Relaxed structures: Pn-3m Cu2O(110) on Fddd Sc2Te3(001)

2 cells of Cu2O(110) on 1 of Sc2Te3(001), with [1-1-1] along [110]; the film is strained by −2.5% and −2.6% in the plane and +4.3% along its normal. The learned potential PET-MAD placed the film on the substrate, for up to three pairs of terminations. DFT then relaxed up to 6 Å on each side of the interface, with the rest of the substrate held and the rest of the film rigid, and the same atoms of each slab alone.

The strained slab of Pn-3m Cu2O(110) alone (64 Cu and 32 O atoms), relaxed in r2SCAN+rVV10:
96
Lattice="7.1562 0 0 2.3884 6.7459 0 0 0 38.4" pbc="T T F"
Cu 6.474 0.796 7.578
Cu 3.866 4.598 7.622
O 4.889 3.151 8.047
O 2.795 6.108 8.097
Cu 4.355 1.429 8.303
O 1.308 2.806 8.336
Cu 6.691 3.032 8.295
O 6.4 6.419 8.332
Cu 1.717 4.574 8.589
Cu 4.596 6.618 8.593
Cu 4.542 3.66 9.84
Cu 7.076 0.064 9.858
Cu 1.987 2.079 9.857
Cu 6.871 5.538 9.854
O 6.385 1.047 11.297
Cu 4.554 1.199 11.342
Cu 6.851 2.825 11.339
Cu 2.089 4.539 11.343
Cu 4.523 6.259 11.344
O 2.716 1.267 11.359
O 3.936 4.508 11.372
O 7.398 4.581 11.355
Cu 6.889 0.334 12.91
Cu 2.119 2.02 12.912
Cu 4.505 3.707 12.91
Cu 6.891 5.393 12.912
Cu 4.502 1.177 14.473
O 1.562 2.807 14.474
O 5.06 2.92 14.474
Cu 6.889 2.859 14.472
Cu 2.118 4.55 14.473
Cu 4.505 6.232 14.472
O 6.335 6.18 14.474
O 2.676 6.293 14.474
Cu 6.889 0.333 16.038
Cu 2.119 2.02 16.037
Cu 4.505 3.706 16.038
Cu 6.891 5.393 16.037
O 6.332 1.12 17.601
O 2.674 1.233 17.601
Cu 4.503 1.173 17.599
Cu 6.888 2.864 17.599
Cu 2.119 4.546 17.599
O 3.948 4.493 17.601
O 7.446 4.606 17.601
Cu 4.504 6.237 17.599
Cu 6.889 0.334 19.163
Cu 2.119 2.02 19.165
Cu 4.505 3.707 19.163
Cu 6.891 5.393 19.165
Cu 4.502 1.177 20.726
O 1.562 2.807 20.728
O 5.06 2.92 20.728
Cu 6.889 2.859 20.726
Cu 2.118 4.55 20.726
Cu 4.505 6.232 20.726
O 6.335 6.18 20.728
O 2.676 6.293 20.728
Cu 6.889 0.333 22.292
Cu 2.119 2.02 22.29
Cu 4.505 3.706 22.292
Cu 6.891 5.393 22.29
O 6.332 1.12 23.855
O 2.674 1.233 23.855
Cu 4.503 1.173 23.853
Cu 6.888 2.864 23.853
Cu 2.119 4.546 23.853
O 3.948 4.493 23.855
O 7.446 4.606 23.855
Cu 4.504 6.237 23.853
Cu 6.889 0.334 25.417
Cu 2.119 2.02 25.419
Cu 4.505 3.707 25.417
Cu 6.891 5.393 25.419
Cu 4.477 1.192 26.974
O 1.56 2.81 26.963
O 5.049 2.935 26.98
Cu 6.882 2.888 26.97
Cu 2.093 4.565 26.974
O 6.332 6.183 26.963
O 2.665 6.308 26.98
Cu 4.498 6.261 26.97
Cu 2.192 1.914 28.446
Cu 6.964 5.287 28.446
Cu 6.842 0.39 28.528
Cu 4.458 3.763 28.528
Cu 4.469 1.404 29.899
Cu 6.66 2.962 29.9
Cu 2.085 4.777 29.899
Cu 4.276 6.336 29.9
O 6.255 1.213 30.038
O 3.871 4.586 30.038
O 2.645 1.256 30.149
O 7.417 4.629 30.149
Cu 1.63 2.672 30.83
Cu 6.402 6.045 30.83
